Relaxed structures from a DFT study of interstitial O in amorphous InGaZnO4 of low density (4.75 g/cm³)

They can include metastable forms and reference structures, such as a clean host or a free molecule. Learned potentials proposed many of the starting structures, and made any amorphous part.

A periodic cell (Ga24In24O97Zn24), relaxed in r2SCAN:
169
Lattice="13.9776 0 0 0 13.9776 0 0 0 13.9776" pbc="T T T"
In 5.912 4.071 0.026
O 2.239 1.344 0.168
In 0.572 4.423 0.19
O 13.242 10.262 0.159
O 10.673 12.71 0.18
O 13.338 0.376 0.337
Zn 4.107 0.575 0.305
O 12.822 3.073 0.257
O 2.354 5.711 0.511
O 10.74 5.287 0.703
O 10.191 9.641 0.738
Ga 10.637 7.822 0.828
O 7.975 11.471 0.811
Ga 8.924 5.569 0.946
O 8.787 7.399 0.882
In 11.607 11.053 1.138
O 6.662 12.106 1.086
In 5.195 7.487 1.39
Zn 10.901 3.554 1.494
O 6.23 9.249 1.479
In 8.294 9.419 1.464
Ga 12.953 1.724 1.592
In 0.793 12.086 1.659
Ga 1.98 6.956 1.787
O 0.256 7.612 1.809
O 3.3 8.279 1.782
O 3.956 11.363 2.018
O 4.552 0.687 2.08
O 5.781 3.603 2.051
Ga 5.708 10.937 2.131
Zn 1.93 1.321 2.183
O 0.224 4.752 2.205
O 1.204 10.179 2.315
O 12.82 12.42 2.273
O 2.88 3.006 2.506
O 11.281 7.314 2.487
O 8.632 4.881 2.647
Ga 2.956 9.93 2.637
O 1.912 13.462 2.599
O 11.583 2.31 2.736
O 0.238 1.952 2.833
Ga 4.622 2.386 2.849
In 13.015 6.271 3.079
O 5.517 6.399 3.124
O 11.955 10.025 3.099
Zn 3.713 13.142 3.079
Ga 1.675 4.15 3.266
Zn 6.782 4.726 3.262
O 2.311 6.025 3.358
Zn 13.899 9.269 3.462
O 8.863 9.57 3.468
O 6.079 10.792 3.945
Ga 12.525 11.635 3.912
Ga 3.977 5.968 4.149
In 10.753 8.611 4.079
In 9.927 5.072 4.275
O 12.018 4.91 4.377
O 3.34 9.865 4.398
In 13.008 2.656 4.495
O 5.14 2.127 4.557
O 13.266 7.75 4.604
Ga 7.618 10.148 4.681
O 11.129 12.492 4.672
O 0.79 3.79 4.818
O 13.921 10.898 4.774
O 4.106 13.044 4.925
O 3.581 4.394 4.968
O 9.83 6.966 5.032
Zn 6.266 7.082 5.149
O 6.628 5.128 5.19
In 4.576 11.15 5.476
O 9.116 3.693 5.566
O 4.399 7.032 5.553
Zn 11.779 13.9 5.63
Zn 4.915 0.591 5.702
Zn 5.205 3.661 5.664
Zn 3.27 8.467 5.689
O 7.2 8.642 5.713
O 8.201 11.579 5.695
O 13.262 0.977 5.803
Zn 10.093 11.412 5.832
O 10.404 9.487 6.031
Zn 2.003 4.497 6.073
O 6.806 0.476 6.208
O 11.889 3.135 6.375
Zn 12.332 4.981 6.413
Zn 0.416 10.485 6.481
In 13.865 7.525 6.629
In 8.947 7.998 6.61
O 1.611 8.662 6.602
Zn 10.027 2.444 6.657
Ga 7.31 12.783 6.755
In 7.696 4.438 6.905
O 0.274 5.511 6.944
O 10.672 0.66 7.131
O 4.066 9.712 7.125
O 5.8 11.806 7.124
O 5.903 3.492 7.514
O 13.12 9.216 7.545
O 4.474 1.292 7.639
O 8.452 6.189 7.623
O 10.661 11.79 7.652
In 12.618 1.681 7.791
O 2.633 4.433 7.889
O 1.478 11.083 7.93
In 6.811 1.452 8.048
O 11.678 5.865 8.03
Ga 2.515 9.491 8.149
In 11.2 9.814 8.145
O 8.534 2.804 8.185
Zn 3.993 3.171 8.211
Ga 9.94 13.347 8.314
O 8.123 13.483 8.275
Ga 0.92 4.552 8.496
O 9.898 8.214 8.524
Zn 4.896 10.97 8.456
O 0.264 2.816 8.646
Ga 9.99 6.356 8.653
O 13.472 0.126 8.977
O 11.296 2.781 9.205
Ga 4.147 0.739 9.382
O 1.521 8.611 9.429
Zn 0.001 9.822 9.416
O 2.682 13.624 9.364
Ga 2.163 11.898 9.476
In 1.157 1.184 9.676
Ga 9.561 3.282 9.669
O 3.541 10.671 9.65
In 12.133 4.6 9.795
O 12.244 10.539 9.796
O 5.919 0.828 9.908
O 0.087 5.395 9.878
O 3.158 2.242 9.967
O 9.913 5.094 9.974
O 10.612 13.476 9.989
In 12.546 12.593 10.084
O 0.7 11.552 10.487
O 8.926 2.465 11.185
Zn 2.048 8.121 11.165
Zn 9.743 0.596 11.286
Zn 1.007 5.51 11.538
O 2.76 6.45 11.624
O 1.216 1.002 11.7
O 11.857 4.249 11.845
In 6.44 0.79 11.931
O 12.809 12.51 12.138
O 11.472 1.049 12.167
In 2.907 2.35 12.183
O 8.222 13.771 12.246
O 1.46 3.841 12.42
O 0.981 9.06 12.405
O 4.442 0.725 12.466
In 0.33 11.053 12.489
Ga 11.629 2.736 12.819
O 4.228 3.896 12.804
Ga 8.561 3.067 12.944
Ga 3.522 5.601 13.053
Zn 11.851 5.738 13.051
O 13.835 6.108 13.082
O 6.892 2.352 13.193
Ga 1.003 0.238 13.32
O 11.668 7.633 13.343
Ga 11.958 13.64 13.257
O 7.933 4.709 13.645
O 1.388 12.444 13.652
Zn 8.837 12.739 13.663
O 5.161 6.154 13.848
In 13.662 8.179 13.777
O 10.07 2.684 13.874

A periodic cell (Ga24In24O97Zn24), relaxed in HSE06:
169
Lattice="13.9776 0 0 0 13.9776 0 0 0 13.9776" pbc="T T T"
In 5.908 4.072 0.017
O 13.207 10.228 0.116
O 2.25 1.314 0.166
O 12.813 3.091 0.245
In 0.553 4.458 0.181
O 10.682 12.68 0.168
O 13.334 0.397 0.34
Zn 4.106 0.54 0.305
O 2.338 5.734 0.489
O 10.734 5.29 0.708
O 7.926 11.435 0.745
Ga 10.639 7.815 0.825
O 10.186 9.631 0.76
Ga 8.924 5.568 0.948
O 8.79 7.395 0.883
In 11.618 11.028 1.126
O 6.67 12.072 1.094
In 5.173 7.478 1.385
In 8.275 9.41 1.425
Zn 10.879 3.544 1.5
O 6.217 9.23 1.468
Ga 12.964 1.758 1.583
In 0.812 12.1 1.698
Ga 1.97 6.952 1.786
O 0.25 7.597 1.77
O 3.296 8.273 1.817
O 5.794 3.59 2.032
O 3.952 11.352 2.025
O 4.556 0.684 2.081
Ga 5.697 10.911 2.129
Zn 1.946 1.323 2.182
O 0.218 4.772 2.193
O 1.198 10.187 2.325
O 12.829 12.384 2.259
O 2.894 3.005 2.523
O 11.291 7.338 2.49
O 1.918 13.47 2.631
O 11.608 2.316 2.744
O 8.655 4.872 2.652
Ga 2.946 9.93 2.655
O 0.257 1.988 2.813
Ga 4.638 2.381 2.843
In 13.017 6.287 3.085
O 5.516 6.377 3.097
O 11.937 10.023 3.111
Zn 3.724 13.144 3.095
Ga 1.658 4.139 3.245
Zn 6.793 4.721 3.249
O 2.325 5.997 3.333
O 8.808 9.589 3.432
Zn 13.891 9.285 3.487
O 6.046 10.773 3.946
Ga 12.509 11.634 3.908
In 10.664 8.642 4.026
Ga 3.983 5.959 4.13
In 9.919 5.094 4.295
O 11.995 4.954 4.382
O 3.312 9.905 4.421
O 5.156 2.135 4.55
In 13.039 2.626 4.501
O 13.393 7.717 4.594
Ga 7.592 10.158 4.678
O 11.122 12.496 4.662
O 0.789 3.793 4.808
O 13.898 10.914 4.789
O 4.111 13.05 4.945
O 3.602 4.41 4.986
O 9.775 6.999 4.991
O 6.648 5.129 5.186
Zn 6.27 7.079 5.155
O 4.4 7.056 5.504
In 4.572 11.165 5.49
O 9.15 3.739 5.62
Zn 11.736 13.909 5.64
Zn 4.911 0.61 5.711
Zn 5.225 3.667 5.66
Zn 3.284 8.491 5.696
O 7.211 8.648 5.712
O 8.181 11.603 5.661
O 13.256 0.949 5.79
Zn 10.069 11.415 5.815
O 10.392 9.489 5.997
Zn 2.014 4.486 6.064
O 6.796 0.482 6.237
O 11.932 3.118 6.36
Zn 12.336 4.976 6.41
Zn 0.435 10.484 6.485
In 13.911 7.526 6.617
In 8.951 8.011 6.604
O 1.634 8.669 6.629
Zn 10.062 2.481 6.714
Ga 7.307 12.787 6.761
In 7.696 4.455 6.918
O 0.264 5.515 6.954
O 4.075 9.716 7.139
O 5.811 11.793 7.127
O 10.685 0.664 7.158
O 5.913 3.506 7.52
O 13.123 9.194 7.528
O 8.442 6.212 7.621
O 10.629 11.773 7.638
O 4.472 1.316 7.658
In 12.647 1.664 7.78
O 2.62 4.426 7.89
O 11.646 5.846 8.033
O 1.478 11.077 7.961
In 6.805 1.467 8.055
In 11.216 9.819 8.119
O 8.517 2.817 8.201
Zn 3.999 3.193 8.245
Ga 2.532 9.496 8.17
Ga 9.944 13.334 8.322
O 8.134 13.481 8.269
Ga 0.907 4.522 8.482
O 9.91 8.23 8.502
Zn 4.943 10.929 8.472
O 0.3 2.769 8.614
Ga 9.976 6.371 8.655
O 13.47 0.125 9.003
O 11.279 2.813 9.156
Ga 4.148 0.748 9.389
O 1.543 8.62 9.447
Zn 0.023 9.839 9.4
O 2.69 13.621 9.379
Ga 2.182 11.892 9.502
In 1.164 1.167 9.69
Ga 9.552 3.298 9.675
O 3.565 10.677 9.66
In 12.101 4.612 9.792
O 12.261 10.564 9.754
O 5.923 0.833 9.908
O 0.069 5.33 9.875
O 3.161 2.236 9.992
O 9.885 5.112 9.976
O 10.615 13.459 9.995
In 12.549 12.595 10.105
O 0.726 11.54 10.519
O 8.95 2.474 11.191
Zn 2.077 8.136 11.186
Zn 9.738 0.586 11.289
Zn 1.012 5.481 11.523
O 2.757 6.437 11.613
O 1.223 1.001 11.709
O 11.815 4.238 11.831
In 6.439 0.789 11.927
O 12.839 12.526 12.146
O 11.452 1.042 12.197
In 2.909 2.342 12.199
O 8.207 13.77 12.247
O 1.008 9.06 12.436
O 4.456 0.718 12.468
O 1.473 3.836 12.453
In 0.343 11.046 12.511
Ga 11.609 2.736 12.822
O 4.227 3.89 12.81
Ga 8.553 3.077 12.938
Ga 3.514 5.592 13.044
Zn 11.827 5.732 13.039
O 13.814 6.1 13.046
O 6.884 2.369 13.156
Ga 0.995 0.231 13.325
O 11.661 7.628 13.338
Ga 11.964 13.633 13.27
O 7.924 4.71 13.655
O 1.366 12.441 13.686
Zn 8.844 12.722 13.653
O 5.146 6.153 13.847
In 13.656 8.162 13.754
O 10.053 2.691 13.879

A periodic cell (Ga24In24O97Zn24, charge -1, net moment 1 μB), relaxed in r2SCAN:
169
Lattice="13.9776 0 0 0 13.9776 0 0 0 13.9776" pbc="T T T"
In 5.984 4.359 0.067
O 2.148 1.405 0.22
O 12.902 3.069 0.217
In 0.631 4.395 0.25
O 13.222 0.392 0.337
Zn 3.984 0.621 0.322
O 13.333 10.303 0.257
O 10.52 12.766 0.281
O 10.697 5.268 0.582
O 2.365 5.686 0.565
Ga 10.727 7.966 0.716
O 10.243 9.773 0.65
O 8.955 7.532 0.77
Ga 8.667 5.724 0.96
In 11.645 11.147 1.132
O 7.562 11.535 1.106
In 5.38 7.373 1.404
In 8.36 9.491 1.424
O 6.312 9.21 1.512
Ga 12.849 1.788 1.585
O 6.916 5.92 1.552
O 3.413 8.277 1.638
In 0.846 12.044 1.645
Zn 10.397 3.479 1.704
Ga 2.087 7.004 1.79
O 0.334 7.654 1.827
O 4.232 11.395 1.904
O 4.646 0.67 2.035
O 5.674 3.606 2.043
Ga 6.009 10.996 1.999
Zn 1.824 1.298 2.264
O 0.241 4.662 2.267
O 11.377 7.265 2.327
O 1.43 10.204 2.335
O 12.885 12.431 2.294
O 9.013 4.6 2.517
Ga 3.216 9.922 2.5
O 2.022 13.423 2.518
O 2.806 2.948 2.555
O 11.494 2.333 2.738
Ga 4.589 2.366 2.813
O 0.093 1.773 2.89
O 12.03 9.997 3.043
Zn 3.83 13.126 3.005
In 13.092 6.24 3.066
Zn 6.585 4.913 3.165
Ga 1.732 4.183 3.366
O 2.159 6.134 3.447
O 5.19 6.645 3.376
Zn 0.034 9.255 3.353
O 8.991 9.583 3.435
O 6.267 10.982 3.853
Ga 12.579 11.595 3.902
In 10.864 8.556 4.027
In 9.957 5.021 4.301
O 3.654 9.757 4.261
O 12.059 4.928 4.406
Ga 3.76 6.113 4.377
In 12.964 2.628 4.505
O 5.005 2.118 4.562
O 13.223 7.777 4.559
Ga 7.713 10.171 4.609
O 0.022 10.862 4.72
O 11.199 12.442 4.697
O 0.759 3.715 4.851
O 3.432 4.413 4.947
O 9.841 6.958 4.934
O 4.112 13.034 4.883
O 6.579 5.145 5.114
Zn 6.105 7.148 5.141
In 4.712 11.161 5.365
Zn 5.136 3.71 5.564
O 9.096 3.666 5.577
O 7.191 8.668 5.619
Zn 4.898 0.58 5.696
Zn 3.307 8.553 5.689
O 8.266 11.573 5.701
Zn 11.792 13.863 5.674
Zn 10.147 11.368 5.847
O 13.25 0.967 5.864
O 4.287 6.985 5.897
O 10.444 9.442 6.002
O 6.8 0.484 6.188
Zn 1.916 4.395 6.152
O 11.847 3.123 6.378
Zn 12.326 4.972 6.419
In 8.933 7.979 6.513
O 1.596 8.735 6.544
Zn 0.364 10.489 6.467
In 13.879 7.547 6.57
Zn 9.987 2.419 6.685
Ga 7.346 12.795 6.715
In 7.623 4.422 6.833
O 0.249 5.535 6.966
O 10.643 0.63 7.148
O 4.002 9.848 7.077
O 5.846 11.801 7.067
O 5.826 3.505 7.443
O 8.417 6.173 7.524
O 13.095 9.202 7.528
O 4.486 1.258 7.69
O 10.642 11.77 7.69
In 12.577 1.681 7.817
O 2.578 4.402 7.939
O 11.611 5.833 8.021
O 1.351 11.117 7.965
In 6.754 1.433 8.054
Ga 2.481 9.573 8.12
In 11.171 9.771 8.149
O 8.457 2.79 8.166
Zn 3.986 3.171 8.219
Ga 9.905 13.329 8.347
O 8.092 13.479 8.274
Zn 4.836 11.1 8.396
Ga 0.871 4.588 8.547
O 9.839 8.187 8.471
Ga 9.913 6.326 8.61
O 0.193 2.854 8.692
O 13.411 0.153 9.051
O 11.226 2.766 9.195
O 1.515 8.666 9.399
Zn 13.957 9.857 9.398
O 2.628 13.68 9.378
Ga 4.125 0.764 9.453
Ga 2.08 11.964 9.479
O 3.493 10.774 9.597
In 1.11 1.232 9.723
Ga 9.486 3.243 9.654
In 12.054 4.592 9.78
O 12.215 10.529 9.792
O 9.823 5.064 9.937
O 13.974 5.435 9.895
O 5.905 0.866 9.973
O 3.136 2.276 9.987
O 10.526 13.468 10.045
In 12.471 12.593 10.128
O 0.627 11.635 10.515
Zn 2.01 8.132 11.133
O 8.85 2.415 11.164
Zn 9.624 0.527 11.395
Zn 0.915 5.51 11.559
O 2.645 6.447 11.6
O 1.182 1.055 11.737
O 11.834 4.276 11.836
In 6.413 0.921 12.019
O 11.348 1.089 12.237
In 2.916 2.405 12.214
O 12.622 12.449 12.203
O 1.457 3.872 12.426
O 0.942 9.109 12.354
O 4.393 0.758 12.483
In 0.272 11.1 12.502
O 8.126 13.778 12.458
Ga 11.643 2.783 12.866
Ga 8.537 3.189 12.859
O 4.236 3.922 12.863
Ga 3.467 5.618 13.021
Zn 11.897 5.774 13.036
O 6.881 2.497 13.244
O 13.85 6.097 13.171
O 11.764 7.705 13.254
Ga 11.816 13.653 13.3
Ga 0.907 0.316 13.363
O 8.046 4.865 13.386
O 5.044 6.324 13.642
O 1.33 12.513 13.628
In 13.741 8.197 13.798
O 10.05 2.854 13.864
Zn 8.585 12.713 13.974

A periodic cell (Ga24In24O97Zn24, charge -1, net moment 1 μB), relaxed in HSE06:
169
Lattice="13.9776 0 0 0 13.9776 0 0 0 13.9776" pbc="T T T"
In 5.978 4.352 0.059
O 2.159 1.384 0.223
O 12.885 3.088 0.211
In 0.594 4.438 0.226
O 13.296 10.278 0.218
O 13.223 0.416 0.342
Zn 3.984 0.6 0.322
O 10.537 12.748 0.273
O 10.67 5.268 0.53
O 2.34 5.705 0.539
Ga 10.727 7.976 0.717
O 10.234 9.775 0.672
O 8.96 7.529 0.766
Ga 8.657 5.723 0.952
In 11.654 11.134 1.125
O 7.549 11.522 1.096
In 5.38 7.368 1.406
In 8.345 9.484 1.403
O 6.306 9.201 1.476
Ga 12.85 1.818 1.58
O 6.919 5.923 1.551
Zn 10.302 3.365 1.744
O 3.416 8.269 1.674
In 0.867 12.068 1.684
Ga 2.081 7 1.787
O 0.335 7.649 1.804
O 4.229 11.387 1.905
O 4.647 0.674 2.037
O 5.682 3.598 2.028
Ga 6.001 10.978 1.99
O 0.229 4.701 2.243
Zn 1.835 1.308 2.267
O 11.377 7.284 2.329
O 1.423 10.213 2.326
O 12.896 12.402 2.285
O 9.039 4.609 2.519
Ga 3.205 9.924 2.51
O 2.817 2.956 2.576
O 2.026 13.437 2.563
O 11.495 2.292 2.751
Ga 4.599 2.369 2.814
O 0.106 1.829 2.87
Zn 3.843 13.131 3.018
In 13.078 6.258 3.073
O 12.018 9.997 3.055
Zn 6.571 4.916 3.159
Ga 1.702 4.184 3.334
O 2.186 6.104 3.425
O 5.204 6.631 3.37
Zn 0.03 9.263 3.363
O 8.954 9.579 3.413
O 6.241 10.944 3.845
Ga 12.574 11.591 3.902
In 10.807 8.575 3.991
In 9.957 5.039 4.307
O 3.616 9.799 4.279
O 12.043 4.955 4.407
Ga 3.775 6.093 4.365
In 12.993 2.596 4.52
O 5.035 2.124 4.555
O 13.298 7.759 4.558
Ga 7.697 10.17 4.608
O 0.013 10.872 4.729
O 11.201 12.438 4.696
O 0.755 3.733 4.836
O 9.82 6.974 4.914
O 4.131 13.035 4.896
O 3.462 4.415 4.974
O 6.598 5.142 5.119
Zn 6.109 7.142 5.151
In 4.711 11.168 5.375
Zn 5.158 3.706 5.576
O 9.133 3.708 5.619
O 7.207 8.665 5.624
Zn 4.903 0.595 5.699
Zn 3.309 8.57 5.695
O 8.252 11.597 5.661
Zn 11.753 13.865 5.689
Zn 10.127 11.366 5.834
O 13.247 0.937 5.858
O 4.282 7 5.866
O 10.435 9.44 5.979
Zn 1.931 4.391 6.138
O 6.793 0.481 6.221
O 11.889 3.103 6.367
Zn 12.33 4.963 6.417
In 8.943 7.981 6.509
Zn 0.387 10.488 6.471
In 13.907 7.55 6.563
O 1.608 8.738 6.571
Zn 10.02 2.45 6.734
Ga 7.346 12.79 6.722
In 7.63 4.434 6.844
O 0.24 5.543 6.973
O 4.01 9.843 7.095
O 5.863 11.772 7.065
O 10.654 0.629 7.175
O 5.843 3.517 7.458
O 8.412 6.19 7.527
O 13.097 9.186 7.518
O 4.488 1.281 7.709
O 10.612 11.75 7.679
In 12.602 1.66 7.811
O 2.564 4.391 7.938
O 11.588 5.81 8.026
O 1.364 11.113 7.988
In 6.749 1.441 8.064
Ga 2.495 9.573 8.141
In 11.183 9.774 8.134
O 8.445 2.794 8.179
Zn 3.994 3.193 8.253
O 8.101 13.468 8.272
Zn 4.883 11.048 8.413
Ga 9.909 13.313 8.358
Ga 0.856 4.557 8.53
O 9.855 8.195 8.456
Ga 9.906 6.334 8.614
O 0.225 2.806 8.664
O 13.41 0.148 9.075
O 11.21 2.788 9.149
O 1.536 8.674 9.423
Zn 13.974 9.869 9.388
O 2.635 13.677 9.395
Ga 4.126 0.771 9.461
Ga 2.102 11.956 9.503
O 3.519 10.776 9.613
In 1.115 1.214 9.738
Ga 9.476 3.252 9.66
In 12.027 4.591 9.779
O 12.228 10.549 9.761
O 9.803 5.073 9.937
O 13.959 5.367 9.893
O 5.907 0.859 9.974
O 3.14 2.271 10.011
In 12.476 12.591 10.149
O 10.53 13.445 10.053
O 0.653 11.621 10.541
O 8.867 2.417 11.168
Zn 2.05 8.16 11.162
Zn 9.625 0.517 11.402
Zn 0.941 5.495 11.535
O 2.659 6.448 11.592
O 1.19 1.057 11.748
O 11.785 4.266 11.827
In 6.406 0.902 12.017
In 2.917 2.403 12.228
O 12.658 12.471 12.209
O 11.34 1.09 12.258
O 1.466 3.871 12.446
O 0.986 9.121 12.399
O 4.4 0.753 12.485
In 0.292 11.101 12.524
O 8.11 13.766 12.455
Ga 11.605 2.79 12.885
Ga 8.523 3.175 12.86
O 4.234 3.921 12.863
Ga 3.462 5.613 13.018
Zn 11.886 5.806 12.968
O 13.838 6.112 13.12
O 6.865 2.491 13.216
O 11.763 7.717 13.258
Ga 11.829 13.657 13.309
Ga 0.904 0.317 13.37
O 8.03 4.848 13.393
O 5.034 6.311 13.662
O 1.316 12.516 13.665
In 13.743 8.196 13.787
O 10.016 2.832 13.881
Zn 8.592 12.702 13.972

A periodic cell (Ga24In24O97Zn24, charge -2), relaxed in r2SCAN:
169
Lattice="13.9776 0 0 0 13.9776 0 0 0 13.9776" pbc="T T T"
In 5.97 4.337 0.048
O 2.135 1.396 0.222
O 12.846 3.098 0.205
In 0.58 4.417 0.242
O 13.192 0.42 0.342
Zn 3.962 0.595 0.317
O 13.388 10.325 0.299
O 10.523 12.707 0.28
O 2.338 5.685 0.541
O 10.591 5.47 0.576
Ga 8.668 5.707 0.849
O 8.863 7.547 0.782
Ga 10.694 7.716 0.79
O 10.315 9.642 0.757
O 7.567 11.536 1.109
In 11.648 11.081 1.167
In 5.414 7.359 1.376
In 8.39 9.499 1.417
O 6.897 5.855 1.471
O 6.328 9.208 1.526
Ga 12.803 1.836 1.587
Zn 10.484 3.694 1.56
O 3.429 8.278 1.618
In 0.832 12.004 1.636
Ga 2.093 7.014 1.762
O 0.341 7.646 1.805
O 4.236 11.38 1.92
O 4.633 0.643 2.027
O 5.693 3.566 2.037
Ga 6.017 10.985 2.009
Zn 1.787 1.285 2.268
O 0.237 4.664 2.273
O 12.877 12.431 2.286
O 1.446 10.195 2.391
O 8.94 4.61 2.533
O 11.404 7.312 2.469
Ga 3.233 9.898 2.521
O 2.001 13.406 2.5
O 2.8 2.922 2.553
O 11.484 2.501 2.719
Ga 4.588 2.346 2.797
O 0.054 1.762 2.886
Zn 3.804 13.112 3.005
Zn 6.797 4.802 3.098
In 13.122 6.27 3.095
O 12.07 10.019 3.126
Ga 1.752 4.191 3.345
O 2.204 6.126 3.41
O 5.231 6.691 3.353
Zn 0.057 9.278 3.424
O 8.98 9.622 3.452
O 6.263 11.004 3.868
Ga 12.602 11.639 3.922
In 10.821 8.602 4.037
In 9.986 5.045 4.249
Ga 3.814 6.107 4.331
O 3.672 9.734 4.284
O 12.084 4.963 4.442
In 12.956 2.692 4.489
O 4.998 2.099 4.551
O 13.364 7.778 4.59
Ga 7.701 10.184 4.627
O 11.191 12.471 4.694
O 0.784 3.727 4.837
O 0.057 10.949 4.758
O 3.456 4.418 4.924
O 4.089 13.03 4.888
O 9.843 6.964 4.967
O 6.618 5.116 5.052
Zn 6.153 7.131 5.08
In 4.704 11.163 5.375
Zn 5.17 3.712 5.511
O 9.151 3.716 5.59
O 7.191 8.67 5.626
Zn 4.889 0.575 5.694
Zn 3.362 8.522 5.722
O 8.267 11.581 5.72
Zn 11.788 13.903 5.65
O 13.247 1 5.837
Zn 10.153 11.387 5.846
O 4.336 6.951 5.877
O 10.439 9.459 6.024
Zn 1.941 4.418 6.133
O 6.792 0.493 6.186
O 11.874 3.15 6.398
Zn 12.309 5.01 6.442
In 8.929 7.984 6.53
Zn 0.382 10.502 6.487
In 13.937 7.551 6.598
O 1.645 8.746 6.567
Zn 10.015 2.46 6.71
Ga 7.346 12.81 6.718
In 7.637 4.439 6.807
O 0.258 5.533 6.976
O 10.647 0.646 7.142
O 4.041 9.837 7.104
O 5.838 11.827 7.071
O 5.836 3.512 7.409
O 13.119 9.207 7.535
O 8.386 6.192 7.554
O 4.482 1.271 7.689
O 10.652 11.776 7.688
In 12.591 1.684 7.806
O 2.585 4.406 7.929
In 6.755 1.452 8.047
O 11.599 5.846 8.048
O 1.39 11.127 7.974
Ga 2.506 9.578 8.135
In 11.184 9.774 8.145
O 8.452 2.802 8.16
Zn 3.992 3.177 8.182
Ga 9.915 13.34 8.336
O 8.1 13.495 8.269
Zn 4.851 11.112 8.409
Ga 0.874 4.572 8.54
O 9.842 8.194 8.485
Ga 9.895 6.329 8.627
O 0.211 2.836 8.683
O 13.412 0.147 9.044
O 11.21 2.765 9.174
O 1.528 8.674 9.409
Zn 13.969 9.862 9.414
O 2.636 13.682 9.379
Ga 4.123 0.781 9.457
Ga 2.098 11.966 9.497
O 3.519 10.783 9.62
In 1.11 1.224 9.729
Ga 9.471 3.236 9.665
In 12.038 4.585 9.79
O 12.223 10.535 9.789
O 9.801 5.057 9.942
O 13.967 5.412 9.885
O 5.904 0.862 9.964
O 3.125 2.28 9.992
O 10.521 13.45 10.039
In 12.469 12.6 10.138
O 0.638 11.633 10.521
Zn 1.979 8.107 11.147
O 8.83 2.377 11.154
Zn 9.623 0.508 11.396
Zn 0.882 5.492 11.562
O 2.624 6.421 11.576
O 1.167 1.038 11.742
O 11.801 4.243 11.827
In 6.401 0.888 12.016
O 11.367 1.047 12.205
In 2.894 2.393 12.224
O 12.625 12.437 12.208
O 0.893 9.092 12.34
O 1.434 3.858 12.434
O 8.117 13.736 12.439
O 4.374 0.731 12.473
In 0.271 11.095 12.507
Ga 11.58 2.753 12.858
Ga 8.525 3.12 12.882
O 4.219 3.91 12.856
Ga 3.447 5.607 13.008
Zn 11.809 5.756 13.042
O 13.8 6.087 13.143
O 6.858 2.439 13.259
O 7.997 4.815 13.304
O 11.73 7.717 13.277
Ga 11.806 13.632 13.315
Ga 0.878 0.318 13.376
O 5.018 6.33 13.612
O 1.324 12.517 13.627
In 13.686 8.188 13.8
O 10.012 2.72 13.876
Zn 8.592 12.707 13.973
